Relaxed crystal structures

Na3WO4Cl (P4/nmm), relaxed in r2SCAN:
{"group": "P4/nmm", "origin": 2, "cell": {"a": 7.467, "c": 5.309}, "sites": [["Na", "2c", 0.25, 0.25, 0.3534], ["Na", "4d", 0, 0, 0], ["W", "2b", 0.75, 0.25, 0.5], ["O", "8i", 0.25, 0.5593, 0.2981], ["Cl", "2c", 0.25, 0.25, 0.8385]]}

Na3WO4Br (P4/nmm), relaxed in r2SCAN:
{"group": "P4/nmm", "origin": 2, "cell": {"a": 7.525, "c": 5.456}, "sites": [["Na", "2c", 0.25, 0.25, 0.3407], ["Na", "4d", 0, 0, 0], ["W", "2b", 0.75, 0.25, 0.5], ["O", "8i", 0.25, 0.5609, 0.3023], ["Br", "2c", 0.25, 0.25, 0.8266]]}

Na3WO4Br (P63mc), relaxed in r2SCAN:
{"group": "P6_3mc", "cell": {"a": 7.122, "c": 8.422}, "sites": [["Na", "6c", 0.1777, 0.8223, 0], ["W", "2b", "1/3", "2/3", 0.3663], ["O", "2b", "1/3", "2/3", 0.1544], ["O", "6c", 0.4697, 0.5303, 0.4345], ["Br", "2a", 0, 0, 0.2417]]}

Na3WO4I (P63mc), relaxed in r2SCAN:
{"group": "P6_3mc", "cell": {"a": 7.152, "c": 8.841}, "sites": [["Na", "6c", 0.1835, 0.8165, 0], ["W", "2b", "1/3", "2/3", 0.3622], ["O", "2b", "1/3", "2/3", 0.1593], ["O", "6c", 0.4688, 0.5312, 0.4289], ["I", "2a", 0, 0, 0.2419]]}

Na4WO5 (C2/c), relaxed in r2SCAN:
{"group": "C2/c", "cell": {"a": 9.785, "b": 6.531, "c": 8.872, "beta": 96.93}, "sites": [["W", "4e", 0, 0.3283, 0.25], ["O", "4e", 0, 0.6111, 0.25], ["O", "8f", 0.0815, 0.1868, 0.4169], ["O", "8f", 0.1707, 0.3286, 0.1655], ["Na", "8f", 0.195, 0.3284, 0.6405], ["Na", "8f", 0.3913, 0.3306, 0.0609]]}

K2Na2WO5 (C2/c), relaxed in r2SCAN:
{"group": "C2/c", "cell": {"a": 9.972, "b": 7.231, "c": 9.309, "beta": 102.37}, "sites": [["W", "4e", 0, 0.351, 0.25], ["O", "4e", 0, 0.6065, 0.25], ["O", "8f", 0.0848, 0.2179, 0.4131], ["O", "8f", 0.1688, 0.3537, 0.1831], ["Na", "8f", 0.1957, 0.336, 0.6443], ["K", "8f", 0.3881, 0.3518, 0.0525]]}

Na3WO4Cl (P21), relaxed in r2SCAN:
{"group": "P2_1", "cell": {"a": 5.565, "b": 7.068, "c": 7.859, "beta": 96.57}, "sites": [["W", "2a", 0.4528, 0.25, 0.2675], ["O", "2a", 0.6426, 0.4544, 0.2939], ["O", "2a", 0.6029, 0.0573, 0.3775], ["O", "2a", 0.4068, 0.191, 0.0461], ["O", "2a", 0.1631, 0.2884, 0.3393], ["Cl", "2a", 0.0822, 0.789, 0.2271], ["Na", "2a", 0.5711, 0.7708, 0.2355], ["Na", "2a", 0.1026, -0.0363, 0.9198], ["Na", "2a", 0.003, 0.0295, 0.4998]]}

KNa3WO5 (P-1), relaxed in r2SCAN:
{"group": "P-1", "cell": {"a": 5.984, "b": 8.493, "c": 5.798, "alpha": 101.32, "beta": 100.79, "gamma": 110.18}, "sites": [["W", "2i", 0.2076, 0.2041, 0.0955], ["O", "2i", 0.149, 0.9638, 0.887], ["O", "2i", 0.51, 0.3061, 0.0372], ["O", "2i", 0.2028, 0.4044, 0.2964], ["O", "2i", 0.3418, 0.1488, 0.379], ["O", "2i", 0.0285, 0.2433, 0.8185], ["K", "2i", 0.803, 0.2954, 0.4248], ["Na", "2i", 0.3926, 0.3943, 0.6937], ["Na", "2i", 0.6062, 0.0975, 0.8085], ["Na", "1c", 0, 0.5, 0], ["Na", "1b", 0, 0, 0.5]]}
